Relaxed structures: P-3m1 PtTe2(0001) on Fm-3m Au(111)

7 cells of PtTe2(0001) on 13 of Au(111), with [41-50] along [3-41]; the film is strained by −2.0% and −2.0% in the plane and +3.5% along its normal. The learned potential PET-MAD placed the film on the substrate, for up to three pairs of terminations. DFT then relaxed up to 6 Å on each side of the interface, with the rest of the substrate held and the rest of the film rigid, and the same atoms of each slab alone.

The interface (65 Au, 21 Pt and 42 Te atoms), relaxed in r2SCAN+rVV10:
128
Lattice="-2.9074 10.0714 0 -7.2684 -7.5535 0 0 0 40.32" pbc="T T F"
Au -7.267 -5.878 7.112
Au -5.813 -3.36 7.112
Au -7.267 -0.842 7.112
Au -4.359 -0.842 7.112
Au -1.452 -0.842 7.112
Au -8.721 1.676 7.112
Au -5.813 1.676 7.112
Au -2.906 1.676 7.112
Au -7.267 4.194 7.112
Au -4.359 4.194 7.112
Au -1.452 4.194 7.112
Au -5.813 6.711 7.112
Au -2.906 6.711 7.112
Au -5.814 -5.04 9.54
Au -7.268 -2.522 9.54
Au -4.361 -2.522 9.54
Au -8.722 -0.004 9.54
Au -5.814 -0.004 9.54
Au -2.907 -0.004 9.54
Au -7.268 2.514 9.54
Au -4.361 2.514 9.54
Au -1.454 2.514 9.54
Au -5.814 5.032 9.54
Au -2.907 5.032 9.54
Au -4.361 7.549 9.54
Au -2.907 10.067 9.54
Au -7.268 -4.196 11.911
Au -4.361 -4.196 11.911
Au -8.722 -1.679 11.911
Au -5.815 -1.679 11.911
Au -2.907 -1.679 11.911
Au -7.268 0.839 11.911
Au -4.361 0.839 11.911
Au -1.454 0.839 11.911
Au -8.722 3.357 11.911
Au -5.815 3.357 11.911
Au -2.907 3.357 11.911
Au -4.361 5.875 11.911
Au -2.907 8.393 11.911
Au -7.274 4.199 14.234
Au -4.344 4.186 14.239
Au -5.801 6.733 14.24
Au -7.268 -5.861 14.303
Au -5.812 -3.344 14.265
Au -7.257 -0.837 14.258
Au -4.355 -0.843 14.289
Au -1.435 -0.834 14.304
Au -8.709 1.68 14.268
Au -5.803 1.665 14.263
Au -2.902 1.67 14.312
Au -1.446 4.205 14.281
Au -2.89 6.72 14.255
Au -7.267 2.539 16.639
Au -5.804 5.034 16.557
Au -5.781 -5.034 16.66
Au -7.243 -2.521 16.659
Au -4.32 -2.53 16.66
Au -8.722 0.002 16.652
Au -5.809 0.006 16.663
Au -2.888 0.009 16.691
Au -10.158 2.528 16.688
Au -4.365 2.538 16.666
Au -1.433 2.533 16.69
Au -2.91 5.03 16.656
Au -4.349 7.545 16.668
Te -4.944 -4.095 19.247
Te -7.209 -0.855 19.209
Te -3.875 6.352 19.248
Te -5.531 2.723 19.264
Te -3.249 -0.475 19.365
Te -9.522 2.391 19.362
Te -1.603 3.076 19.373
Pt -5.16 -1.818 20.721
Pt -7.417 1.407 20.726
Pt -5.765 5.017 20.676
Pt -1.813 5.393 20.73
Pt -6.803 -5.41 20.779
Pt -3.49 1.778 20.787
Pt -4.102 8.611 20.776
Te -7.016 -3.12 22.123
Te -3.084 -2.804 22.1
Te -9.287 0.093 22.123
Te -5.376 0.446 22.124
Te -7.609 3.703 22.107
Te -3.714 4.083 22.113
Te -1.411 0.818 22.187
Te -4.94 -4.118 24.779
Te -7.224 -0.88 24.779
Te -3.279 -0.521 24.779
Te -9.509 2.357 24.779
Te -5.563 2.716 24.779
Te -1.617 3.076 24.779
Te -3.902 6.313 24.779
Pt -6.81 -5.436 26.187
Pt -5.149 -1.84 26.187
Pt -7.433 1.398 26.187
Pt -3.487 1.757 26.187
Pt -5.772 4.994 26.187
Pt -1.826 5.354 26.187
Pt -4.11 8.591 26.187
Te -7.019 -3.159 27.594
Te -3.073 -2.799 27.594
Te -9.303 0.078 27.594
Te -5.357 0.438 27.594
Te -1.411 0.798 27.594
Te -7.641 3.675 27.594
Te -3.696 4.035 27.594
Te -4.937 -4.121 30.324
Te -7.221 -0.884 30.324
Te -3.276 -0.524 30.324
Te -9.506 2.354 30.324
Te -5.56 2.713 30.324
Te -1.614 3.073 30.324
Te -3.899 6.31 30.324
Pt -6.806 -5.439 31.725
Pt -5.144 -1.843 31.725
Pt -7.429 1.395 31.725
Pt -3.483 1.754 31.725
Pt -5.767 4.992 31.725
Pt -1.822 5.351 31.725
Pt -4.106 8.588 31.725
Te -7.014 -3.162 33.152
Te -3.069 -2.803 33.152
Te -9.299 0.075 33.152
Te -5.353 0.435 33.152
Te -1.407 0.794 33.152
Te -7.637 3.672 33.152
Te -3.692 4.032 33.152

The strained slab of P-3m1 PtTe2(0001) alone (21 Pt and 42 Te atoms), relaxed in r2SCAN+rVV10:
63
Lattice="-2.9074 10.0714 0 -7.2684 -7.5535 0 0 0 28" pbc="T T F"
Te -4.923 -4.09 7.063
Te -7.207 -0.852 7.062
Te -3.261 -0.493 7.062
Te -9.491 2.385 7.062
Te -5.545 2.744 7.063
Te -1.6 3.104 7.063
Te -3.884 6.341 7.063
Pt -6.797 -5.407 8.492
Pt -5.136 -1.81 8.492
Pt -7.42 1.427 8.492
Pt -3.474 1.786 8.492
Pt -5.759 5.023 8.492
Pt -1.813 5.383 8.492
Pt -4.097 8.621 8.492
Te -7.007 -3.129 9.868
Te -3.061 -2.769 9.868
Te -9.292 0.109 9.868
Te -5.346 0.469 9.868
Te -1.4 0.828 9.868
Te -7.63 3.705 9.868
Te -3.684 4.065 9.868
Te -4.93 -4.093 12.595
Te -7.215 -0.856 12.595
Te -3.269 -0.497 12.595
Te -9.499 2.381 12.595
Te -5.553 2.741 12.595
Te -1.608 3.1 12.595
Te -3.892 6.338 12.595
Pt -6.8 -5.412 14.002
Pt -5.139 -1.815 14.002
Pt -7.423 1.422 14.002
Pt -3.478 1.781 14.002
Pt -5.762 5.019 14.002
Pt -1.816 5.378 14.002
Pt -4.101 8.616 14.002
Te -7.009 -3.135 15.41
Te -3.063 -2.775 15.41
Te -9.293 0.103 15.41
Te -5.347 0.462 15.41
Te -1.402 0.822 15.41
Te -7.632 3.699 15.41
Te -3.686 4.059 15.41
Te -4.928 -4.097 18.14
Te -7.212 -0.859 18.14
Te -3.266 -0.5 18.14
Te -9.496 2.378 18.14
Te -5.55 2.737 18.14
Te -1.605 3.097 18.14
Te -3.889 6.334 18.14
Pt -6.796 -5.415 19.541
Pt -5.135 -1.818 19.541
Pt -7.419 1.419 19.541
Pt -3.473 1.779 19.541
Pt -5.758 5.016 19.541
Pt -1.812 5.375 19.541
Pt -4.096 8.613 19.541
Te -7.005 -3.138 20.968
Te -3.059 -2.778 20.968
Te -9.289 0.099 20.968
Te -5.343 0.459 20.968
Te -1.398 0.819 20.968
Te -7.628 3.696 20.968
Te -3.682 4.056 20.968
